Relaxed structures from a DFT study of the aqueous equilibrium [VO(OH)3] ⇌ [VO2(OH)2]⁻ + H⁺

They can include metastable forms and fragments. Learned potentials proposed many of the starting structures.

A dissolved species (3 H, 4 O and 1 V atoms, singlet), relaxed in B3LYP-D4 in a continuum of water:
8
pbc="F F F"
V 0.008 0.018 -0.025
O -1.591 0.496 0.579
O 0.435 0.946 -1.222
O 1.184 0.153 1.299
O -0.064 -1.674 -0.558
H 1.956 0.741 1.223
H -2.075 1.241 0.18
H 0.148 -1.92 -1.476

A dissolved species (5 H, 5 O and 1 V atoms, singlet), relaxed in B3LYP-D4 in a continuum of water:
11
pbc="F F F"
V 0.485 -0.47 0.008
O 0.613 0.608 1.434
O -0.985 -1.494 0.005
O 1.675 -1.487 0.181
O 0.821 0.349 -1.55
O -1.486 1.177 -0.33
H 1.333 0.437 2.065
H -1.148 2.086 -0.346
H 1.626 0.094 -2.03
H -2.068 1.152 0.446
H -0.866 -2.453 0.118

A dissolved species (3 H, 4 O and 1 V atoms, singlet), relaxed in B3LYP-D4 in a continuum of water:
8
pbc="F F F"
V 0.032 -0.208 0.059
O 0.34 -0.477 -1.677
O 0.217 -1.61 0.757
O 1.175 0.977 0.71
O -1.609 0.409 0.306
H 0.271 0.305 -2.255
H 1.867 0.723 1.346
H -2.293 -0.12 0.753

A dissolved species (5 H, 5 O and 1 V atoms, singlet), relaxed in B3LYP-D4 in a continuum of water:
11
pbc="F F F"
V -0.203 -0.115 0.634
O 1.525 -0.49 0.915
O -0.885 -0.328 2.037
O -1.031 -1.282 -0.445
O -0.515 1.605 0.241
O 0.901 0.244 -1.702
H 1.793 -0.753 1.812
H -1.718 -1.847 -0.053
H -1.005 2.136 0.892
H 0.437 -0.318 -2.342
H 0.701 1.149 -1.988

A dissolved species with 12 outer waters (27 H, 16 O and 1 V atoms, singlet), relaxed in B3LYP-D4 in a continuum of water:
44
pbc="F F F"
V -1.805 0.406 -0.162
O -3.254 1.294 0.247
O -1.121 1.041 -1.452
O -0.64 0.493 1.193
O -2.215 -1.275 -0.457
H 0.188 1.053 1.096
H -3.481 2.187 -0.184
H -1.663 -1.849 -1.108
O -3.796 3.621 -0.785
H -2.996 4.184 -0.6
H -3.863 3.583 -1.752
O 1.593 1.877 0.744
H 2.086 1.173 0.24
H 2.153 2.117 1.498
O 0.391 3.467 -1.181
H 0.912 3.053 -0.457
H -0.158 2.723 -1.493
O -2.215 -2.993 1.766
H -2.37 -2.397 1.001
H -1.883 -2.377 2.459
O -1.325 -0.962 3.483
H -0.51 -1.164 3.968
H -1.04 -0.374 2.748
O 1.245 -1.135 -2.832
H 1.883 -1.58 -3.41
H 1.781 -0.789 -2.074
O -1.583 5.085 -0.22
H -1.484 5.159 0.742
H -0.821 4.522 -0.517
O -0.059 -4.028 0.462
H 0.182 -4.936 0.697
H -0.853 -3.794 1.01
O 2.583 -0.222 -0.622
H 2.217 -0.874 0.031
H 3.559 -0.363 -0.642
O 1.303 -1.733 1.223
H 0.914 -2.593 0.944
H 0.544 -1.12 1.261
O 5.324 -0.554 -0.764
H 5.794 -0.102 -0.046
H 5.6 -1.481 -0.687
O -0.743 -2.782 -1.929
H 0.016 -2.227 -2.245
H -0.39 -3.332 -1.193

A dissolved species with 12 outer waters (27 H, 16 O and 1 V atoms, singlet), relaxed in B3LYP-D4 in a continuum of water:
44
pbc="F F F"
V -0.417 -0.437 -2.695
O -1.726 0.461 -1.927
O 0.215 0.442 -3.878
O 0.83 -0.729 -1.48
O -1.032 -1.952 -3.314
H 1.579 -0.047 -1.36
H -1.626 1.457 -1.727
H -1.483 -2.548 -2.601
O 1.018 -3.52 1.969
H 1.968 -3.698 1.897
H 0.919 -2.558 1.754
O 0.507 -0.954 1.247
H 1.05 -0.16 1.471
H 0.519 -0.971 0.262
O -1.301 2.949 -1.314
H -0.421 3.068 -1.738
H -1.123 2.866 -0.346
O -0.374 -4.78 -0.032
H 0.129 -4.343 0.702
H -0.796 -5.551 0.376
O 1.72 1.496 1.533
H 2.268 1.845 2.275
H 0.866 1.986 1.551
O -2.202 -3.33 -1.469
H -2.584 -2.61 -0.908
H -1.547 -3.81 -0.904
O 1.14 2.875 -2.686
H 1.487 3.592 -3.238
H 0.875 2.164 -3.305
O -1.916 0.025 1.933
H -2.12 -0.182 2.857
H -1.042 -0.413 1.744
O 2.591 1.134 -1.04
H 2.207 1.86 -1.58
H 2.346 1.347 -0.105
O -0.864 2.513 1.383
H -1.341 1.686 1.643
H -1.176 3.2 1.992
O 3.347 2.398 3.579
H 2.945 2.32 4.459
H 3.576 3.338 3.502
O -3.277 -1.106 -0.234
H -2.908 -0.809 0.627
H -2.827 -0.51 -0.874

A dissolved species with 12 outer waters (27 H, 16 O and 1 V atoms, singlet), relaxed in B3LYP-D4 in a continuum of water:
44
pbc="F F F"
V -1.782 -0.057 1.399
O -2.701 -0.009 2.894
O -2.19 1.166 0.462
O -0.046 0.047 1.75
O -2.082 -1.583 0.588
H 0.525 0.891 1.646
H -3.358 0.724 3.096
H -2.154 -1.714 -0.426
O 1.568 -2.081 2.479
H 2.406 -1.928 2.017
H 1.024 -1.284 2.279
O -4.433 1.938 3.4
H -5.321 1.589 3.58
H -4.197 2.435 4.2
O -0.429 1.413 -1.811
H 0.189 0.687 -1.55
H -1.086 1.42 -1.087
O -0.19 -3.663 1.001
H -0.923 -3.013 0.967
H 0.499 -3.201 1.534
O 3.484 0.648 0.005
H 2.777 0.062 -0.366
H 4.217 0.067 0.259
O 1.067 3.539 -0.752
H 0.531 2.858 -1.217
H 1.98 3.41 -1.098
O 1.561 2.048 1.504
H 1.307 2.648 0.757
H 2.346 1.573 1.15
O 0.448 -3.121 -1.577
H 0.959 -3.802 -2.039
H 0.293 -3.459 -0.654
O -2.063 0.083 -3.572
H -1.608 -0.082 -4.411
H -1.432 0.625 -3.036
O -2.122 -2.12 -1.933
H -2.106 -1.345 -2.549
H -1.223 -2.517 -1.986
O 3.692 2.951 -1.489
H 3.818 2.732 -2.425
H 3.711 2.085 -1.017
O 1.215 -0.589 -0.834
H 1.045 -1.497 -1.181
H 0.783 -0.574 0.042

A dissolved species with 12 outer waters (27 H, 16 O and 1 V atoms, singlet), relaxed in B3LYP-D4 in a continuum of water:
44
pbc="F F F"
V -0.975 -0.878 1.899
O -2.667 -0.625 2.294
O -0.572 0.024 0.623
O 0.015 -0.444 3.262
O -0.712 -2.564 1.479
H 0.832 0.182 3.153
H -3.307 -0.243 1.609
H -0.388 -2.802 0.548
O -1.657 2.497 -2.432
H -1.355 2.728 -1.522
H -2.38 3.114 -2.621
O 1.632 -0.699 -0.925
H 1.676 -0.234 -1.775
H 0.862 -0.311 -0.456
O 3.555 0.187 0.816
H 2.934 -0.21 0.157
H 4.315 -0.412 0.867
O -0.804 2.79 0.217
H -0.772 1.828 0.407
H -1.555 3.119 0.736
O 1.507 3.441 1.707
H 2.269 3.332 1.09
H 0.709 3.273 1.159
O 2.054 1.072 2.977
H 2.626 0.673 2.281
H 1.794 1.949 2.592
O 1.361 -5.551 -1.333
H 1.72 -5.557 -2.232
H 0.957 -4.657 -1.232
O -4.283 0.281 0.423
H -4.502 1.219 0.527
H -3.692 0.236 -0.371
O -2.394 -0.01 -1.555
H -1.71 -0.061 -0.857
H -2.209 0.853 -2
O 0.176 -3.08 -0.94
H 0.794 -2.32 -1.046
H -0.558 -2.899 -1.584
O 3.759 2.874 0.18
H 3.768 1.9 0.34
H 3.678 2.971 -0.78
O -1.811 -2.439 -2.694
H -2.6 -2.997 -2.625
H -2.092 -1.551 -2.361

A dissolved species with 12 outer waters (29 H, 17 O and 1 V atoms, singlet), relaxed in B3LYP-D4 in a continuum of water:
47
pbc="F F F"
V -0.096 -1.75 0.805
O 1.549 -1.183 0.549
O -0.257 -2.343 2.269
O -0.488 -2.97 -0.412
O -1.207 -0.384 0.632
O -1.678 -1.847 -2.714
H 2.127 -0.794 1.298
H -0.811 -3.89 -0.172
H -1.856 -0.168 1.383
H -1.316 -2.216 -1.881
H -1.793 -0.885 -2.554
O 2.993 0.014 2.335
H 2.35 0.693 2.649
H 3.589 0.513 1.725
O -0.86 0.626 4.459
H -0.156 1.129 3.978
H -1.107 1.187 5.209
O 2.052 1.039 -1.082
H 1.92 0.144 -0.698
H 1.382 1.568 -0.582
O 0.735 0.964 -3.526
H 1.259 0.975 -2.69
H 0.772 0.032 -3.842
O 0.567 -1.711 -4.28
H 0.326 -1.838 -5.21
H -0.277 -1.837 -3.774
O 0.047 2.08 0.479
H -0.393 1.199 0.504
H -0.602 2.653 0.003
O 1.07 1.907 2.985
H 1.396 2.748 3.34
H 0.685 2.118 2.096
O -2.792 0.175 2.625
H -2.138 0.389 3.344
H -3.28 0.998 2.467
O -1.823 1.016 -2.654
H -0.889 1.047 -3.005
H -2.386 1.176 -3.427
O 4.39 1.379 0.368
H 3.598 1.365 -0.222
H 4.545 2.316 0.561
O -1.817 3.315 -1.106
H -1.908 2.506 -1.669
H -2.682 3.426 -0.682
O -1.321 -5.401 0.236
H -2.284 -5.435 0.353
H -1.138 -6.041 -0.47

A dissolved species with 12 outer waters (29 H, 17 O and 1 V atoms, singlet), relaxed in B3LYP-D4 in a continuum of water:
47
pbc="F F F"
V 1.251 0.615 -0.249
O 2.961 0.452 0.07
O 0.437 0.312 1.088
O 0.737 -0.535 -1.487
O 0.836 2.259 -0.759
O 3.692 1.172 -3.728
H 3.245 0.156 1.001
H -0.188 -0.954 -1.396
H -0.032 2.635 -0.38
H 3.299 0.276 -3.643
H 2.935 1.786 -3.608
O -1.671 -1.451 -1.181
H -1.725 -2.214 -0.548
H -2.075 -1.752 -2.032
O -2.8 0.303 2.803
H -2.166 1.018 3.021
H -2.924 0.402 1.831
O -1.805 -3.381 0.73
H -1.442 -2.835 1.472
H -1.168 -4.102 0.612
O 1.474 -0.948 4.104
H 0.636 -1.254 3.688
H 1.702 -1.634 4.749
O -2.76 -2.241 -3.572
H -2.066 -2.415 -4.228
H -3.301 -1.542 -3.972
O -2.912 0.685 0.018
H -2.488 -0.08 -0.448
H -3.799 0.763 -0.366
O 2.521 -1.378 -3.407
H 2.029 -1.638 -4.199
H 1.831 -1.132 -2.747
O 1.539 2.95 -3.339
H 0.798 2.708 -3.915
H 1.233 2.731 -2.429
O 3.607 -0.352 2.472
H 4.092 0.332 2.959
H 2.82 -0.564 3.036
O -0.693 2.199 2.894
H -0.18 2.616 3.602
H -0.085 1.568 2.461
O -0.821 -1.621 2.6
H -1.594 -1.037 2.803
H -0.335 -1.08 1.942
O -1.433 3.024 0.299
H -1.22 2.952 1.254
H -1.992 2.228 0.128

A dissolved species with 12 outer waters (29 H, 17 O and 1 V atoms, singlet), relaxed in B3LYP-D4 in a continuum of water:
47
pbc="F F F"
V -0.61 -0.694 1.687
O 1.157 -0.705 1.677
O -1.161 -0.78 3.175
O -1.174 -2.06 0.719
O -1.166 0.793 0.953
O -0.898 0.61 -2.486
H 1.735 -0.6 2.5
H -1.982 -2.634 0.928
H -1.607 1.555 1.45
H -0.217 -0.094 -2.589
H -0.444 1.341 -2.011
O 2.765 -0.234 3.689
H 3.33 0.442 3.231
H 3.36 -0.972 3.892
O -3.335 -0.125 -1.539
H -3.947 0.397 -2.079
H -2.431 0.122 -1.866
O -4.201 -2.702 -1.406
H -3.841 -1.782 -1.505
H -3.791 -3.212 -2.12
O -2.23 2.899 2.08
H -1.96 3.006 3.004
H -1.699 3.567 1.57
O 1.059 -1.348 -2.791
H 0.893 -2.099 -2.16
H 1.053 -1.744 -3.676
O 3.403 -0.131 -2.042
H 3.684 0.458 -2.758
H 2.587 -0.576 -2.381
O -0.761 4.52 0.477
H -0.062 5.012 0.934
H -0.284 3.878 -0.107
O 0.626 -3.276 -0.95
H 0.207 -4.075 -1.305
H -0.046 -2.88 -0.344
O 4.057 1.682 2.228
H 4.97 1.465 1.989
H 3.536 1.567 1.394
O 2.37 1.224 0.096
H 1.886 0.521 0.587
H 2.796 0.753 -0.665
O -3.342 -3.467 1.046
H -3.184 -4.423 1.065
H -3.708 -3.275 0.141
O 0.476 2.7 -1.176
H 0.951 3.186 -1.867
H 1.18 2.191 -0.69

A dissolved species with 12 outer waters (29 H, 17 O and 1 V atoms, singlet), relaxed in B3LYP-D4 in a continuum of water:
47
pbc="F F F"
V 0.004 0.785 -0.592
O 1.641 0.177 -0.607
O -0.589 0.419 0.849
O -1.079 -0.036 -1.742
O -0.103 2.547 -0.709
O 1.19 1.34 -3.155
H 2.048 -0.207 0.241
H -1.892 -0.446 -1.309
H -0.732 2.974 -0.047
H 1.017 2.261 -3.4
H 2.141 1.324 -2.9
O 3.918 1.291 -2.457
H 4.208 0.715 -1.711
H 4.493 1.048 -3.198
O -1.264 -1.796 -3.857
H -1.371 -1.316 -4.692
H -1.077 -1.101 -3.185
O 2.753 -0.778 1.531
H 2.579 -0.124 2.255
H 2.231 -1.592 1.745
O 4.817 -0.335 -0.354
H 4.177 -0.513 0.369
H 5.599 0.032 0.085
O -1.879 3.408 1.077
H -1.462 3.084 1.901
H -2.56 2.729 0.857
O -3.161 -1.141 -0.538
H -3.437 -1.762 -1.259
H -2.714 -1.68 0.148
O 1.219 -3.011 1.908
H 0.269 -2.77 1.81
H 1.283 -3.435 2.777
O -0.38 1.963 3.12
H -0.521 1.303 2.407
H -0.932 1.663 3.858
O 2.291 1.161 3.407
H 1.355 1.471 3.391
H 2.453 0.896 4.325
O -3.661 -2.644 -2.755
H -2.819 -2.41 -3.219
H -3.628 -3.607 -2.643
O -1.43 -2.135 1.527
H -1.146 -1.2 1.432
H -1.901 -2.171 2.374
O -3.76 1.525 0.241
H -3.579 0.593 -0.009
H -4.61 1.5 0.704

A dissolved species (2 H, 4 O and 1 V atoms, charge -1, singlet), relaxed in B3LYP-D4 in a continuum of water:
7
pbc="F F F"
V 0.296 -0.02 -0.303
O -1.383 -0.735 -0.425
O 1.357 -1.246 -0.474
O 0.52 1.12 -1.447
O 0.504 0.793 1.322
H -2.086 -0.137 -0.728
H 0.791 0.225 2.056

A dissolved species (2 H, 4 O and 1 V atoms, charge -1, singlet), relaxed in B3LYP-D4 in a continuum of water:
7
pbc="F F F"
V 0.338 -0.102 0.31
O -0.604 1.457 0.466
O -0.765 -1.428 -0.297
O 1.589 0.098 -0.713
O 0.856 -0.527 1.799
H -0.598 2.047 -0.305
H -0.815 -1.545 -1.26

A dissolved species with 12 outer waters (26 H, 16 O and 1 V atoms, charge -1, singlet), relaxed in B3LYP-D4 in a continuum of water:
43
pbc="F F F"
V -1.544 -0.129 0.989
O -2.295 1.499 1.245
O -2.68 -1.224 0.128
O -0.183 0.054 0.065
O -1.182 -0.755 2.449
H -2.364 2.056 0.419
H -2.566 -1.272 -0.867
O -2.172 -1.454 -2.511
H -1.674 -0.631 -2.697
H -1.488 -2.159 -2.428
O 1.501 -0.611 3.205
H 1.691 0.34 3.015
H 0.549 -0.71 2.977
O 1.574 -1.867 -0.865
H 0.945 -1.171 -0.57
H 2.053 -2.108 -0.036
O -0.719 2.941 3.001
H -1.311 2.459 2.375
H -0.851 3.879 2.798
O 1.887 2.072 2.61
H 0.97 2.417 2.728
H 2.008 2.012 1.638
O -1.892 -3.95 0.344
H -1.324 -3.918 -0.455
H -2.232 -3.033 0.404
O -0.84 1.06 -2.409
H -0.566 0.689 -1.538
H -0.016 1.482 -2.746
O -0.316 -3.445 -1.941
H 0.461 -2.952 -1.561
H 0.047 -4.061 -2.594
O 2.81 -2.345 1.56
H 2.368 -1.688 2.162
H 3.746 -2.097 1.563
O -2.436 2.873 -1.09
H -1.86 2.297 -1.654
H -1.981 3.728 -1.056
O 2.077 1.571 -0.185
H 2.811 0.938 -0.207
H 1.27 1.009 -0.086
O 1.611 2.301 -2.848
H 1.871 2.076 -1.923
H 2.243 1.826 -3.409

A dissolved species with 12 outer waters (26 H, 16 O and 1 V atoms, charge -1, singlet), relaxed in B3LYP-D4 in a continuum of water:
43
pbc="F F F"
V -1.704 0.292 1.09
O -3.232 1.233 1.131
O -2.002 -1.322 0.379
O -0.597 1.089 0.15
O -1.151 0.106 2.626
H -3.507 1.642 0.265
H -1.806 -1.429 -0.594
O 0.617 -3.654 0.605
H 1.26 -4.355 0.785
H 0.623 -3.085 1.418
O 1.978 0.232 -0.319
H 2.452 1.076 -0.503
H 1.053 0.517 -0.129
O 0.89 3.199 1.226
H 1.078 2.717 2.066
H 0.296 2.568 0.763
O 3.002 2.807 -0.48
H 3.843 2.921 -0.013
H 2.303 3.039 0.185
O -2.574 -3.13 -4.077
H -2.013 -3.146 -4.866
H -2.099 -2.538 -3.444
O 1.244 -2.127 -1.612
H 1.065 -2.687 -0.818
H 1.608 -1.291 -1.245
O 1.169 1.5 3.423
H 1.857 0.886 3.089
H 0.328 1.036 3.215
O -1.327 -1.505 -2.238
H -1.357 -0.548 -2.462
H -0.366 -1.714 -2.09
O 0.688 -2.052 2.823
H -0.016 -1.37 2.786
H 1.512 -1.539 2.658
O 2.818 -0.401 2.18
H 2.599 -0.198 1.232
H 3.763 -0.612 2.206
O -1.494 1.285 -2.404
H -0.937 1.818 -2.991
H -1.059 1.31 -1.514
O -3.869 2.238 -1.329
H -3.888 3.207 -1.351
H -3.053 1.986 -1.823

A dissolved species with 12 outer waters (26 H, 16 O and 1 V atoms, charge -1, singlet), relaxed in B3LYP-D4 in a continuum of water:
43
pbc="F F F"
V -0.57 -1.163 0.346
O -1.403 0.415 0.079
O -1.604 -2.506 -0.265
O 0.869 -1.145 -0.438
O -0.347 -1.381 1.961
H -1.058 1.044 -0.615
H -1.562 -2.729 -1.239
O 1.588 0.21 3.218
H 1.033 0.608 3.93
H 0.963 -0.377 2.737
O -2.113 -0.199 3.781
H -1.52 -0.698 3.176
H -2.555 0.444 3.178
O 0.975 -1.849 -3.136
H 0.993 -1.541 -2.203
H 1.025 -1.03 -3.685
O -3.152 1.513 1.846
H -2.52 1.166 1.166
H -2.879 2.43 1.997
O 2.133 1.265 -0.914
H 1.783 0.36 -0.751
H 2.329 1.628 -0.013
O -0.189 1.191 5.135
H -0.365 2.137 5.027
H -0.95 0.735 4.688
O -0.337 2.1 -1.729
H -0.501 3.024 -1.488
H 0.602 1.925 -1.466
O -1.422 -3.076 -2.893
H -2.1 -2.591 -3.388
H -0.567 -2.609 -3.096
O 3.245 1.678 -3.359
H 3.283 2.635 -3.505
H 2.916 1.572 -2.432
O 2.576 2.168 1.618
H 2.05 2.962 1.793
H 2.189 1.468 2.21
O -2.266 -4.581 1.406
H -3.067 -4.982 1.039
H -2.051 -3.843 0.786
O 1.167 0.452 -4.668
H 1.451 0.236 -5.568
H 1.933 0.933 -4.265

A dissolved species with 12 outer waters (26 H, 16 O and 1 V atoms, charge -1, singlet), relaxed in B3LYP-D4 in a continuum of water:
43
pbc="F F F"
V -1.304 -1.224 0.252
O -1.874 0.482 0.03
O -2.542 -2.362 -0.355
O 0.113 -1.427 -0.566
O -1.088 -1.48 1.859
H -1.575 0.959 -0.79
H -2.552 -2.561 -1.335
O 0.484 -0.006 5.406
H 0.81 0.866 5.678
H -0.376 0.173 4.947
O 1.55 1.721 1.686
H 0.622 2.022 1.808
H 1.567 0.837 2.127
O -2.491 -2.876 -3.008
H -3.112 -2.3 -3.478
H -1.588 -2.518 -3.225
O 2.874 0.982 -3.327
H 3.256 1.855 -3.499
H 2.513 1.035 -2.41
O 2.516 -2.204 0.68
H 1.698 -1.987 0.183
H 2.363 -1.78 1.545
O -1.8 0.312 3.917
H -1.649 1.116 3.372
H -1.65 -0.41 3.269
O -0.767 1.812 -2.074
H -0.916 2.769 -2.06
H 0.123 1.669 -1.655
O -1.19 2.237 1.987
H -1.628 3.09 1.847
H -1.5 1.648 1.252
O 0.044 -1.96 -3.298
H 0.135 -1.765 -2.339
H 0.12 -1.077 -3.735
O 0.309 0.581 -4.383
H 1.248 0.748 -4.134
H -0.193 1.069 -3.695
O 1.534 0.96 -0.928
H 1.13 0.07 -0.831
H 1.613 1.291 0.006
O 1.41 -0.774 2.893
H 0.531 -1.052 2.547
H 1.234 -0.54 3.833

A dissolved species with 12 outer waters (26 H, 16 O and 1 V atoms, charge -1, singlet), relaxed in B3LYP-D4 in a continuum of water:
43
pbc="F F F"
V -0.426 -1.24 0.878
O -1.628 0.128 0.983
O -1.034 -2.521 -0.217
O 1.019 -0.64 0.339
O -0.279 -1.864 2.374
H -1.69 0.722 0.187
H -0.842 -2.445 -1.205
O 1.943 1.211 2.312
H 1.754 0.558 1.605
H 1.04 1.49 2.603
O 2.437 0.899 -3.36
H 1.849 0.969 -4.127
H 1.934 1.305 -2.611
O 1.072 1.728 -1.148
H 1.547 2.379 -0.575
H 1.083 0.888 -0.633
O -0.457 -2.28 -2.786
H -0.907 -1.441 -3.052
H 0.494 -2.038 -2.664
O -1.607 1.688 -1.237
H -2.053 2.548 -1.229
H -0.63 1.876 -1.227
O -3.871 -0.075 2.571
H -3.073 -0.004 1.998
H -3.63 0.404 3.378
O 2.474 3.308 0.615
H 2.001 4.089 0.94
H 2.348 2.62 1.317
O 1.843 -1.093 4.048
H 2.042 -0.253 3.59
H 1.096 -1.449 3.52
O 2.123 -1.583 -2.101
H 2.3 -0.752 -2.6
H 1.819 -1.276 -1.221
O -0.666 1.818 2.986
H -0.937 2.725 2.779
H -1.08 1.263 2.284
O -1.828 0.028 -3.429
H -1.464 0.507 -4.188
H -1.778 0.665 -2.676
O -1.409 -5.082 0.702
H -1.645 -5.612 -0.074
H -1.283 -4.169 0.348

A dissolved species with 12 outer waters (26 H, 16 O and 1 V atoms, charge -1, singlet), relaxed in B3LYP-D4 in a continuum of water:
43
pbc="F F F"
V -0.854 1.055 0.841
O -1.504 2.714 0.694
O -1.95 -0.119 0.047
O 0.633 0.97 0.123
O -0.755 0.651 2.432
H -1.262 3.254 -0.111
H -1.879 -0.295 -0.943
O -2.348 -3.348 3.102
H -1.675 -3.719 3.692
H -2.47 -2.414 3.409
O 0.757 -0.333 -3.385
H 1.182 -0.781 -2.618
H 0.867 0.621 -3.17
O 1.014 2.243 -2.288
H 1.964 2.502 -2.222
H 0.849 1.773 -1.436
O -1.996 -3.5 -1.855
H -1.711 -3.351 -0.916
H -1.294 -4.04 -2.248
O 1.278 -1.137 3.073
H 1.668 -0.818 3.9
H 0.571 -0.485 2.866
O 3.668 2.82 -1.745
H 4.287 2.273 -2.251
H 3.608 2.386 -0.857
O 3.209 1.676 0.721
H 2.277 1.383 0.576
H 3.702 0.86 0.894
O 1.711 -1.348 -0.965
H 1.354 -0.561 -0.494
H 2.67 -1.298 -0.837
O -2.727 -0.718 3.762
H -2.616 -0.511 4.702
H -2.026 -0.195 3.302
O -1.831 -0.798 -2.512
H -1.88 -1.775 -2.387
H -0.924 -0.629 -2.87
O -0.823 4.121 -1.519
H -0.104 3.542 -1.88
H -0.388 4.957 -1.294
O -1.2 -2.769 0.64
H -1.438 -1.822 0.534
H -1.613 -3.038 1.494
